Relaxed structures: amorphous Ge45Sb18Te37

A learned potential made each cell by melting and quenching, and DFT then relaxed it at 0 K.

A cell of the glass, with its volume free (Ge45Sb18Te37), relaxed in r2SCAN+rVV10:
100
Lattice="14.5315 0 0 0 14.5315 0 0 0 14.5315" pbc="T T T"
Te 2.374 6.748 0.206
Ge 6.029 2.268 0.517
Te 3.336 10.547 0.673
Ge 8.412 2.74 1.012
Sb 8.756 5.404 1.025
Te 4.65 0.092 1.175
Ge 11.389 4.835 1.173
Ge 2.789 1.983 1.275
Ge 13.379 1.37 1.752
Te 4.483 4.02 1.803
Ge 13.18 6.478 1.887
Te 12.147 13.533 1.926
Te 13.953 10.477 2.344
Te 0.362 4.661 2.641
Ge 11.77 2.951 2.704
Sb 9.011 12.854 2.839
Te 6.213 11.758 2.902
Sb 9.471 1.81 3.244
Te 6.222 7.237 3.226
Sb 1.021 1.617 3.328
Ge 14.134 8.158 3.49
Te 2.521 12.316 3.51
Sb 9.858 10.115 3.571
Te 2.068 7.424 3.82
Sb 5.992 2.431 4.117
Sb 8.423 4.253 4.416
Ge 5.833 9.552 4.406
Ge 12.86 13.068 4.452
Ge 4.773 13.451 4.618
Sb 13.115 3.722 4.824
Sb 0.838 13.899 5.14
Sb 3.105 9.705 5.248
Ge 11.76 10.912 5.282
Ge 9.137 13.835 5.388
Te 11.179 5.644 5.477
Ge 8.013 10.094 5.549
Ge 6.442 6.105 5.698
Te 4.466 4.16 5.752
Te 11.543 0.264 5.965
Te 13.141 8.65 5.968
Te 7.234 0.923 6.423
Te 3.091 1.051 6.716
Te 4.292 7.462 6.901
Sb 9.169 3.115 6.972
Ge 0.93 9.842 7.042
Te 4.756 11.822 6.952
Ge 8.584 12.042 6.995
Te 0.996 5.085 7.075
Te 8.319 8.131 7.291
Te 10.961 11.263 7.834
Te 14.488 12.144 7.9
Ge 5.37 2.758 8.091
Ge 1.585 2.798 8.258
Ge 10.852 8.383 8.527
Ge 3.691 13.67 8.491
Te 7.44 4.507 8.753
Te 13.868 1.661 8.903
Ge 7.418 12.196 9.18
Sb 4.707 8.877 9.291
Ge 1.227 6.35 9.368
Ge 1.301 8.898 9.374
Ge 7.316 9.674 9.352
Te 11.395 5.381 9.514
Sb 5.979 14.517 9.602
Ge 1.673 12.797 9.743
Ge 3.429 3.038 9.883
Te 10.758 0.141 10.151
Te 13.434 9.007 10.547
Ge 13.574 6.391 10.554
Ge 9.394 9.004 10.588
Ge 0.599 0.27 10.734
Ge 2.911 5.237 10.806
Te 5.218 6.518 10.844
Ge 8.99 12.839 11.024
Ge 2.183 10.728 11.074
Sb 9.029 2.046 11.29
Te 10.842 11.05 11.538
Te 4.774 11.179 11.521
Ge 2.649 1.359 11.588
Ge 10.557 4.207 11.774
Sb 4.874 14.386 12.262
Te 5.776 2.616 12.489
Sb 13.378 14.128 12.629
Sb 8.224 5.283 12.72
Ge 8.757 7.867 12.68
Ge 13.955 5.645 12.821
Ge 1.772 4.927 12.977
Te 7.627 13.091 13.155
Sb 4.679 8.899 13.33
Ge 12.312 3.982 13.543
Ge 1.356 10.929 13.486
Ge 1.708 2.536 13.58
Te 9.926 1.383 13.931
Ge 13.796 1.977 13.873
Te 10.995 7.914 13.947
Te 1.208 13.442 14.089
Ge 13.764 9.869 14.261
Ge 11.273 10.576 14.291
Ge 14.324 7.447 14.436
Te 7.28 9.18 14.403

A cell of the glass, with its volume free (Ge45Sb18Te37), relaxed in r2SCAN+rVV10:
100
Lattice="14.3845 0 0 0 14.3845 0 0 0 14.3845" pbc="T T T"
Ge 7.9 13.069 0.064
Te 13.3 3.163 0.247
Ge 5.439 3.254 0.68
Ge 2.649 5.657 0.65
Ge 0.808 14.251 0.747
Sb 10.519 2.985 1.027
Te 10.755 10.465 1.252
Ge 5.64 13.181 1.335
Te 0.281 6.473 1.733
Ge 11.339 0.555 1.778
Sb 8.137 6.902 1.814
Ge 10.771 6.594 2.136
Te 3.107 3.316 2.152
Te 4.149 7.375 2.164
Sb 0.63 9.752 2.178
Ge 3.647 10.564 2.372
Te 6.351 10.66 2.402
Te 7.301 2.595 2.467
Te 9.145 13.662 2.474
Sb 14.036 3.89 2.892
Sb 0.689 12.612 2.908
Sb 11.207 4.33 3.454
Ge 7.109 5.05 3.488
Ge 12.672 9.96 3.513
Te 3.31 12.984 3.737
Te 12.511 1.041 4.087
Ge 4.641 5.472 4.13
Ge 11.308 8.001 4.071
Te 8.877 8.998 4.331
Ge 2.724 8.405 4.355
Ge 6.483 12.462 4.544
Ge 9.109 11.946 4.733
Ge 11.609 11.608 5.028
Ge 13.564 13.162 5.119
Te 1.621 6.109 5.311
Te 5.264 7.786 5.498
Te 5.453 0.936 5.658
Te 9.305 2.243 5.724
Ge 8.141 4.682 5.739
Te 0.153 9.994 5.704
Ge 0.63 2.186 6.274
Sb 12.036 7.08 6.47
Te 5.874 11.395 6.913
Ge 9.449 6.432 7.019
Te 5.904 4.15 7.107
Ge 7.582 0.846 7.203
Te 12.789 3.491 7.23
Sb 7.871 8.626 7.242
Sb 12.096 9.971 7.193
Sb 2.672 12.68 7.421
Sb 8.502 12.709 7.353
Sb 0.159 14.067 7.466
Ge 3.759 0.812 7.669
Ge 4.701 6.403 7.673
Ge 2.192 6.266 8.002
Te 2.356 3.048 8.206
Sb 2.268 9.078 8.282
Te 11.247 14.107 8.276
Ge 10.539 2.415 8.397
Te 9.564 9.671 9.335
Ge 7.611 2.132 9.446
Te 9.31 5.324 9.399
Te 6.218 7.485 9.537
Sb 13.301 11.338 9.706
Te 5.313 0.741 9.8
Ge 13.75 3.803 9.857
Sb 13.078 6.812 9.912
Ge 0.259 9.062 10.062
Sb 4.381 9.621 10.249
Te 3.061 12.547 10.274
Ge 10.476 7.439 10.437
Ge 3.01 5.993 10.754
Ge 10.765 13.628 10.837
Ge 8.494 0.148 10.868
Te 0.207 0.961 10.937
Te 7.074 12.331 11.096
Te 5.233 4.43 11.333
Ge 0.683 12.718 11.307
Ge 3.615 2.235 11.418
Te 11.428 3.179 11.354
Ge 11.183 11.272 11.612
Ge 12.267 0.759 12.112
Te 1.356 4.459 12.216
Ge 0.756 8.644 12.451
Te 3.361 8.143 12.573
Sb 13.698 6.38 12.82
Ge 9.508 7.522 12.785
Ge 8.842 11.346 12.806
Te 7.471 9.091 13.09
Te 8.604 1.001 13.371
Te 4.7 1.054 13.723
Te 8.393 5.225 13.72
Ge 1.585 12.416 13.667
Ge 5.613 5.514 13.799
Ge 12.367 11.629 13.82
Ge 0.17 10.452 14.046
Te 4.06 11.583 14.095
Ge 2.086 1.954 14.323
Sb 11.615 8.05 14.378
Ge 12.812 14.044 14.36

A cell of the glass, with its volume free (Ge45Sb18Te37), relaxed in r2SCAN+rVV10:
100
Lattice="14.4045 0 0 0 14.4045 0 0 0 14.4045" pbc="T T T"
Sb 10.65 3.273 0.244
Sb 9.232 9.645 0.24
Ge 5.137 4.526 0.565
Te 5.073 8.438 0.74
Ge 2.82 13.477 0.672
Te 9.462 6.75 0.908
Sb 11.883 0.852 1.35
Ge 9.598 13.718 1.404
Sb 3.502 2.582 1.541
Te 5.455 0.404 1.635
Te 0.612 1.346 2.023
Sb 8.133 1.459 2.225
Te 1.824 5.605 2.216
Ge 2.65 8.783 2.162
Ge 7.212 7.739 2.493
Te 6.887 11.34 2.463
Te 6.234 5.229 2.85
Te 2.63 11.546 2.801
Te 12.638 4.358 3.233
Sb 9.86 11.691 3.153
Te 13.959 8.619 3.449
Te 12.895 12.615 3.641
Sb 10.992 2.105 3.83
Ge 0.726 3.536 3.836
Ge 11.185 9.01 4.045
Ge 4.936 11.749 4.199
Ge 5.338 14.275 4.291
Ge 3.877 5.575 4.367
Te 3.758 8.284 4.638
Te 9.616 6.928 4.76
Te 3.904 2.122 4.869
Sb 7.809 0.552 4.969
Sb 2.074 0.002 5.208
Ge 12.236 0.184 5.301
Ge 14.109 10.731 5.338
Ge 7.371 8.47 5.395
Ge 9.031 12.633 5.491
Ge 12.73 6.026 5.701
Ge 1.173 8.217 5.743
Te 7.432 3.774 5.869
Te 14.335 1.571 6.201
Te 0.985 5.545 6.283
Ge 5.401 5.434 6.539
Te 11.728 9.98 6.546
Ge 7.701 10.755 6.499
Ge 5.187 11.046 6.704
Te 11.457 4.069 7.126
Ge 10.921 13.344 7.069
Ge 8.967 5.65 7.361
Te 5.556 13.608 7.399
Ge 3.115 0.215 7.75
Ge 12.73 7.761 7.752
Te 6.621 7.484 7.851
Ge 6.74 2.526 8.18
Sb 13.625 12.546 8.161
Te 9.386 0.951 8.335
Te 4.133 3.839 8.346
Te 2.113 12.078 8.305
Sb 2.468 8.583 8.633
Ge 7.816 11.096 8.981
Te 10.459 7.392 9.229
Sb 12.942 0.698 9.542
Ge 3.131 6.048 9.518
Ge 14.303 8.683 9.478
Ge 5.314 10.931 9.557
Ge 12.416 3.758 9.656
Te 7.989 4.379 9.762
Ge 8.401 13.401 9.882
Ge 10.117 2.914 10.217
Ge 9.41 9.573 10.232
Ge 13.523 10.894 10.294
Te 1.188 1.096 10.51
Sb 6.33 0.566 10.676
Te 1.116 4.889 10.665
Ge 2.315 13.093 10.745
Ge 3.963 9.167 10.846
Ge 4.772 12.837 11.133
Ge 14.035 6.985 11.251
Ge 11.253 10.81 11.293
Te 4.988 6.718 11.39
Sb 11.681 5.739 11.551
Ge 10.087 12.922 11.669
Ge 0.86 11.544 11.981
Te 7.866 8.767 12.246
Sb 11.984 0.209 12.258
Ge 9.949 1.916 12.437
Ge 8.865 6.083 12.757
Te 6.893 4.057 13.15
Sb 2.54 9.768 13.11
Sb 7.554 0.989 13.234
Te 3.198 1.778 13.205
Ge 0.518 1.288 13.409
Te 13.094 4.007 13.493
Te 4.589 11.902 13.565
Te 0.222 7.695 13.721
Te 11.823 9.92 13.652
Sb 8.381 12.578 13.674
Ge 1.559 5.363 13.87
Ge 3.903 6.391 13.872
Te 0.27 12.853 14.162

A cell of the glass, with its volume free (Ge45Sb18Te37), relaxed in r2SCAN+rVV10:
100
Lattice="14.4131 0 0 0 14.4131 0 0 0 14.4131" pbc="T T T"
Sb 7.115 7.522 0.048
Te 3.856 11.048 0.106
Te 2.649 0.822 0.266
Te 2.017 7.478 0.399
Ge 5.123 1.499 0.816
Sb 13.117 0.28 1.059
Te 8.064 3.396 1.096
Sb 0.758 3.447 1.22
Ge 10.739 4.178 1.293
Ge 5.618 5.712 1.49
Sb 7.566 9.89 1.681
Ge 11.787 12.351 1.678
Te 13.631 5.725 1.961
Te 6.173 13.753 1.995
Ge 3.987 7.517 2.183
Ge 9.022 0.707 2.301
Ge 4.884 9.906 2.315
Te 0.648 9.614 2.593
Te 11.106 8.281 2.698
Te 11.625 1.947 2.771
Ge 2.35 0.748 2.858
Sb 5.217 3.336 2.879
Ge 12.614 10.365 2.995
Te 0.236 13.665 3.154
Ge 2.462 3.217 3.315
Te 9.876 12.681 3.384
Ge 9.902 4.755 3.653
Ge 4.186 13.727 3.67
Te 7.939 6.463 4.113
Ge 8.932 8.979 4.094
Sb 3.266 11.266 4.175
Ge 14.012 5.928 4.529
Te 3.248 7.107 4.681
Ge 0.822 8.162 4.789
Sb 9.326 2.403 5.033
Ge 1.05 4.001 5.225
Ge 11.68 5.483 5.234
Te 12.659 11.084 5.535
Te 6.991 11.552 5.518
Te 5 0.9 5.59
Sb 13.82 1.861 5.827
Te 1.118 12.67 6.096
Te 5.584 4.577 6.24
Ge 4.563 11.641 6.493
Sb 10.132 9.584 6.644
Sb 11.51 3.273 6.778
Ge 10.866 7.005 6.93
Ge 7.636 13.775 6.866
Ge 7.994 3.623 6.965
Sb 0.636 9.83 7.001
Te 10.273 13.49 7.342
Sb 3.337 13.925 7.491
Ge 1.92 4.369 7.581
Sb 6.585 6.994 7.648
Ge 8.927 5.764 7.785
Te 3.805 9.66 8.048
Te 0.741 2.09 8.341
Te 0.612 6.778 8.338
Ge 4.278 3.834 8.515
Te 8.027 9.545 8.714
Ge 12.445 6.578 8.808
Ge 5.328 1.228 9.003
Ge 7.642 2.218 8.989
Te 6.323 13.037 9.234
Sb 9.96 0.84 9.532
Te 1.041 12.505 9.545
Te 11.881 10.584 9.615
Ge 13.3 14.166 9.865
Sb 12.018 4.225 9.991
Ge 9.521 5.221 10.09
Sb 5.486 5.783 10.097
Ge 3.699 10.864 10.519
Ge 9.425 11.084 10.451
Ge 11.599 8.13 10.568
Ge 7.5 4.035 10.656
Ge 8.448 13.369 10.732
Ge 0.266 9.518 10.998
Te 2.709 8.375 11.187
Te 4.144 1.547 11.347
Sb 9.074 7.495 11.308
Te 6.127 9.941 11.404
Te 1.369 4.646 11.56
Ge 12.766 12.78 11.993
Ge 2.017 13.132 11.993
Te 14.269 0.702 12.222
Sb 13.188 5.004 12.571
Te 10.235 1.908 12.69
Te 13.112 7.887 12.711
Ge 7.828 2.963 12.88
Ge 6.134 1.177 12.991
Te 9.655 10.358 13.025
Ge 7.41 13.488 12.997
Te 0.213 11.229 13.148
Ge 4.285 8.519 13.382
Te 4.792 4.79 13.519
Ge 6.571 11.216 13.722
Ge 10.977 12.516 13.762
Te 9.772 6.521 13.899
Ge 2.275 4.942 13.986
Ge 9.384 14.353 14.262

A cell of the glass, with its volume free (Ge45Sb18Te37), relaxed in r2SCAN+rVV10:
100
Lattice="14.5382 0 0 0 14.5382 0 0 0 14.5382" pbc="T T T"
Te 0.916 5.307 0.44
Ge 6.534 4.167 0.491
Te 12.262 7.887 0.526
Te 9.001 10.924 0.492
Ge 4.735 6.274 0.577
Ge 1.182 13.223 0.707
Te 14.205 0.812 1.074
Sb 14.287 10.974 1.076
Ge 2.528 7.211 1.185
Ge 5.634 8.532 1.239
Ge 5.051 12.51 1.239
Ge 7.789 0.098 1.373
Ge 3.952 10.334 1.386
Ge 9.644 8.164 1.5
Te 3.603 1.784 1.99
Ge 6.233 2.034 1.952
Ge 13.495 6.14 2.004
Te 10.251 0.878 2.061
Te 9.118 5.258 2.322
Sb 12.535 3.667 2.506
Sb 3.092 13.662 2.584
Sb 7.323 12.343 2.709
Te 7.061 8.709 3.475
Te 4.874 5.038 3.575
Ge 2.293 7.774 3.566
Ge 2.786 10.162 3.581
Te 10.694 12.052 3.564
Ge 0.43 10.963 3.658
Ge 7.236 6.124 3.968
Ge 14.518 7.266 3.964
Sb 10.865 9.32 4.183
Ge 6.929 1.934 4.314
Te 0.176 3.233 4.258
Ge 9.388 2.057 4.351
Te 0.251 13.448 4.44
Sb 10.654 4.439 4.593
Ge 13.448 9.317 4.832
Te 6.522 13.998 5.051
Ge 3.725 6.759 5.277
Te 4.44 10.901 5.47
Ge 0.155 5.459 5.608
Ge 11.121 13.014 5.949
Te 3.29 0.717 6.223
Sb 5.596 3.295 6.223
Ge 10.222 0.743 6.285
Te 7.698 5.455 6.448
Sb 5.47 8.417 6.542
Te 9.874 9.135 6.818
Sb 13.62 12.584 6.779
Te 2.428 5.093 6.865
Sb 12.177 2.435 6.978
Ge 13.605 8.655 7.222
Te 1.648 8.938 7.206
Te 12.805 6.088 7.288
Ge 4.296 13.088 7.605
Ge 10.101 11.596 7.704
Ge 13.69 0.451 7.967
Ge 6.817 1.832 8.203
Ge 8.839 0.415 8.321
Ge 1.623 0.583 8.265
Sb 7.788 12.533 8.645
Te 1.859 12.557 8.735
Te 5.137 4.91 9.437
Sb 4.766 8.194 9.46
Ge 13.193 9.592 9.5
Ge 2.069 8.001 9.601
Ge 11.788 11.645 9.552
Sb 11.668 3.3 9.748
Te 9.352 4.949 9.675
Te 5.14 0.398 9.784
Ge 7.242 3.435 9.952
Te 8.043 8.91 10.027
Ge 12.642 13.991 10.005
Te 1.118 5.58 10.234
Te 2.789 1.799 10.299
Te 11.767 7.512 10.449
Sb 10.381 0.883 10.529
Te 4.455 10.86 10.51
Sb 0.662 9.498 11.338
Ge 8.33 12.308 11.31
Ge 3.683 5.007 11.723
Ge 6.734 10.477 11.711
Ge 10.625 11.459 11.724
Ge 10.034 8.989 11.782
Ge 7.11 2.292 12.178
Sb 14.074 6.851 12.333
Ge 13.691 14.248 12.256
Te 1.511 13.033 12.632
Te 4.595 7.333 12.653
Ge 0.138 1.895 13.18
Sb 7.784 14.282 13.157
Te 4.816 2.955 13.252
Te 5.105 13.424 13.32
Te 12.499 3.551 13.37
Te 8.881 3.646 13.54
Te 8.674 7.393 13.457
Te 11.832 12.834 13.608
Ge 10.647 1.633 13.669
Ge 7.097 9.463 13.968
Sb 1.976 9.491 14.38

A cell of the glass, with its volume free (Ge45Sb18Te37), relaxed in r2SCAN+rVV10:
100
Lattice="14.4255 0 0 0 14.4255 0 0 0 14.4255" pbc="T T T"
Te 12.005 1.398 0.052
Te 9.916 5.162 0.346
Te 12.175 8.78 0.334
Ge 0.986 12.941 0.397
Te 1.16 10.22 0.464
Ge 9.555 8.859 0.684
Ge 9.272 11.277 0.714
Ge 4.816 0.935 1.044
Ge 7.719 3.725 1.026
Te 5.809 5.592 1.153
Sb 2.157 7.149 1.609
Sb 2.868 2.348 2.174
Ge 8.573 7.062 2.227
Ge 8.492 0.149 2.282
Te 14.004 6.229 2.424
Ge 3.058 11.007 2.422
Ge 12.896 8.735 2.908
Ge 9.424 12.326 2.907
Ge 4.795 4.01 3.032
Te 1.409 13.111 3.007
Te 13.559 1.987 3.221
Te 6.572 9.157 3.199
Te 12.027 12.48 3.213
Te 6.011 14.346 3.162
Sb 9.126 2.6 3.289
Te 10.512 8.066 4.045
Te 2.172 9.061 4.182
Sb 6.563 2.813 4.641
Sb 3.552 5.795 4.593
Ge 14.285 10.451 4.57
Ge 12.252 0.231 4.668
Sb 8.72 10.372 4.698
Ge 3.282 1.896 4.839
Ge 0.941 2.873 4.935
Ge 5.828 7.239 4.954
Sb 0.275 5.586 5.206
Te 7.763 5.51 5.279
Ge 10.04 1.039 5.456
Te 11.997 4.894 5.494
Te 4.835 11.958 5.48
Ge 2.975 13.915 5.832
Te 8.627 13.372 6.443
Te 13.358 8.806 6.62
Ge 13.52 14.21 6.721
Ge 3.174 9.953 6.755
Te 0.961 12.358 6.886
Ge 5.128 8.374 7.015
Te 0.246 2.047 7.339
Sb 3.515 4.419 7.283
Te 10.539 2.117 7.828
Ge 1.264 8.331 8.028
Ge 5.692 12.488 8.048
Te 4.165 0.445 8.1
Ge 12.462 4.35 8.079
Te 7.291 9.453 8.05
Te 6.908 2.957 8.163
Te 1.026 5.614 8.305
Ge 4.891 6.392 8.417
Ge 13.276 10.799 8.543
Ge 11.958 0.045 8.626
Ge 9.968 12.995 8.725
Te 11.046 6.638 8.796
Sb 7.479 5.678 8.877
Te 10.599 10.504 9.233
Te 3.773 10.902 9.35
Sb 2.467 13.866 10.153
Ge 7.629 1.633 10.319
Te 0.093 9.164 10.314
Ge 6.072 10.041 10.337
Te 3.377 7.153 10.428
Ge 8.346 13.67 10.449
Sb 1.561 2.235 10.486
Ge 13.241 0.826 10.627
Sb 4.162 3.7 10.884
Te 9.623 3.169 11.197
Te 13.132 4.245 11.286
Sb 12.042 6.875 11.386
Ge 6.571 12.24 11.463
Ge 5.577 7.94 11.649
Te 13.751 12.802 11.572
Sb 6.913 5.551 11.738
Ge 5.669 1.713 11.773
Ge 4.632 13.88 11.751
Ge 11.518 10.135 11.883
Ge 11.205 1.258 12.001
Ge 9.525 6.227 12.333
Te 8.968 8.891 12.505
Ge 9.658 13.908 12.49
Ge 2.957 10.545 12.898
Te 1.269 1.858 13.345
Te 1.587 5.984 13.398
Ge 10.854 12.005 13.431
Sb 3.48 3.912 13.684
Ge 6.575 1.962 14.041
Sb 13.846 3.955 14.007
Te 4.66 8.797 13.965
Ge 12.951 13.279 14.13
Sb 6.826 12.078 14.182
Sb 3.806 13.138 14.179
Ge 8.053 0.025 14.253
